Relaxed crystal structures

KCaAu10 (Pmmm), relaxed in r2SCAN:
{"group": "Pmmm", "cell": {"a": 4.598, "b": 5.633, "c": 9.737}, "sites": [["K", "1a", 0, 0, 0], ["Ca", "1g", 0, 0.5, 0.5], ["Au", "1d", 0.5, 0, 0.5], ["Au", "1f", 0.5, 0.5, 0], ["Au", "2q", 0, 0, 0.3381], ["Au", "2r", 0, 0.5, 0.1739], ["Au", "4v", 0.5, 0.2534, 0.2552]]}

KAg3Au2 (Cmmm), relaxed in r2SCAN:
{"group": "Cmmm", "cell": {"a": 5.696, "b": 9.876, "c": 4.579}, "sites": [["K", "2a", 0, 0, 0], ["Ag", "4i", 0, 0.3315, 0], ["Ag", "2c", 0.5, 0, 0.5], ["Au", "4f", 0.25, 0.25, 0.5]]}

CaCu4Au (P-6m2), relaxed in r2SCAN:
{"group": "P-6m2", "cell": {"a": 5.147, "c": 4.158}, "sites": [["Ca", "1a", 0, 0, 0], ["Au", "1c", "1/3", "2/3", 0], ["Cu", "1e", "2/3", "1/3", 0], ["Cu", "3k", 0.5062, 0.4938, 0.5]]}

CaCu4Au (Cmmm), relaxed in r2SCAN:
{"group": "Cmmm", "cell": {"a": 4.943, "b": 9.367, "c": 4.082}, "sites": [["Ca", "2a", 0, 0, 0], ["Cu", "4i", 0, 0.3142, 0], ["Au", "2c", 0.5, 0, 0.5], ["Cu", "4f", 0.25, 0.25, 0.5]]}

Ca2Cu9Au (Pmmm), relaxed in r2SCAN:
{"group": "Pmmm", "cell": {"a": 4.959, "b": 9.119, "c": 4.047}, "sites": [["Ca", "1a", 0, 0, 0], ["Ca", "1f", 0.5, 0.5, 0], ["Au", "1d", 0.5, 0, 0.5], ["Cu", "1g", 0, 0.5, 0.5], ["Cu", "2m", 0, 0.3326, 0], ["Cu", "2o", 0.5, 0.1863, 0], ["Cu", "4z", 0.2484, 0.2598, 0.5]]}

Ca2Cu9Au (Imm2), relaxed in r2SCAN:
{"group": "Imm2", "cell": {"a": 5.095, "b": 8.186, "c": 8.817}, "sites": [["Ca", "2a", 0, 0, -0.0074], ["Ca", "2b", 0, 0.5, 0], ["Au", "2a", 0, 0, 0.3288], ["Cu", "2b", 0, 0.5, 0.3307], ["Cu", "2a", 0, 0, 0.6624], ["Cu", "2b", 0, 0.5, 0.6634], ["Cu", "4d", 0, 0.2582, 0.4992], ["Cu", "8e", 0.254, 0.2581, 0.2449]]}

K2Au3 (Immm), relaxed in PBEsol:
{"group": "Immm", "cell": {"a": 4.834, "b": 5.442, "c": 10.049}, "sites": [["K", "4j", 0.5, 0, 0.3047], ["Au", "2a", 0, 0, 0], ["Au", "4h", 0, 0.2467, 0.5]]}

CaAu2Si2 (I4/mmm), relaxed in PBEsol:
{"group": "I4/mmm", "cell": {"a": 4.315, "c": 9.953}, "sites": [["Ca", "2a", 0, 0, 0], ["Au", "4d", 0, 0.5, 0.25], ["Si", "4e", 0, 0, 0.3839]]}

Ca2Cu9Au (Immm), relaxed in r2SCAN:
{"group": "Immm", "cell": {"a": 4.976, "b": 9.078, "c": 8.11}, "sites": [["Ca", "4i", 0, 0, 0.2502], ["Au", "2b", 0, 0.5, 0.5], ["Cu", "2d", 0.5, 0, 0.5], ["Cu", "8n", 0.2508, 0.259, 0], ["Cu", "8l", 0, 0.3211, 0.2478]]}

Ca2Cu9Au (Pmm2), relaxed in r2SCAN:
{"group": "Pmm2", "cell": {"a": 5.097, "b": 4.076, "c": 8.857}, "sites": [["Ca", "1a", 0, 0, -0.003], ["Ca", "1c", 0.5, 0, 0.5047], ["Au", "1a", 0, 0, 0.3342], ["Cu", "1a", 0, 0, 0.674], ["Cu", "1c", 0.5, 0, 0.8342], ["Cu", "1c", 0.5, 0, 0.1593], ["Cu", "1b", 0, 0.5, 0.512], ["Cu", "1d", 0.5, 0.5, -0.0036], ["Cu", "2f", 0.2594, 0.5, 0.2422], ["Cu", "2f", 0.251, 0.5, 0.7528]]}

Ca2Cu9Au (P-6m2), relaxed in r2SCAN:
{"group": "P-6m2", "cell": {"a": 5.097, "c": 8.173}, "sites": [["Ca", "1a", 0, 0, 0], ["Ca", "1b", 0, 0, 0.5], ["Au", "1c", "1/3", "2/3", 0], ["Cu", "1d", "1/3", "2/3", 0.5], ["Cu", "1e", "2/3", "1/3", 0], ["Cu", "1f", "2/3", "1/3", 0.5], ["Cu", "6n", 0.5027, 0.4973, 0.258]]}

KCaAg8Au2 (Pmmm), relaxed in PBEsol:
{"group": "Pmmm", "cell": {"a": 4.548, "b": 5.563, "c": 9.736}, "sites": [["K", "1a", 0, 0, 0], ["Ca", "1g", 0, 0.5, 0.5], ["Ag", "1d", 0.5, 0, 0.5], ["Ag", "1f", 0.5, 0.5, 0], ["Au", "2q", 0, 0, 0.3376], ["Ag", "2r", 0, 0.5, 0.1721], ["Ag", "4v", 0.5, 0.2541, 0.2553]]}

CaCu2Au3 (P6/mmm), relaxed in PBEsol:
{"group": "P6/mmm", "cell": {"a": 5.492, "c": 4.135}, "sites": [["Ca", "1a", 0, 0, 0], ["Cu", "2c", "1/3", "2/3", 0], ["Au", "3g", 0.5, 0, 0.5]]}

Ca2Cu9Au (Cmmm), relaxed in r2SCAN:
{"group": "Cmmm", "cell": {"a": 4.966, "b": 9.128, "c": 8.092}, "sites": [["Ca", "4k", 0, 0, 0.2522], ["Au", "2b", 0.5, 0, 0], ["Cu", "2c", 0.5, 0, 0.5], ["Cu", "4e", 0.25, 0.25, 0], ["Cu", "4f", 0.25, 0.25, 0.5], ["Cu", "8n", 0, 0.3224, 0.2551]]}

CaAu2 (Imma), relaxed in PBEsol:
{"group": "Imma", "cell": {"a": 4.599, "b": 6.989, "c": 8.119}, "sites": [["Ca", "4e", 0, 0.25, 0.5425], ["Au", "8h", 0, 0.0422, 0.1617]]}

KBaAu4 (P6/mmm), relaxed in r2SCAN:
{"group": "P6/mmm", "cell": {"a": 4.777, "c": 8.524}, "sites": [["Ba", "1a", 0, 0, 0], ["K", "1b", 0, 0, 0.5], ["Au", "4h", "1/3", "2/3", 0.2427]]}
